Relaxed crystal structures

HfSi2 (Cmcm), relaxed in PBEsol:
{"group": "Cmcm", "cell": {"a": 3.65, "b": 14.338, "c": 3.637}, "sites": [["Hf", "4c", 0, 0.1047, 0.25], ["Si", "4c", 0, 0.4448, 0.25], ["Si", "4c", 0, 0.7498, 0.25]]}
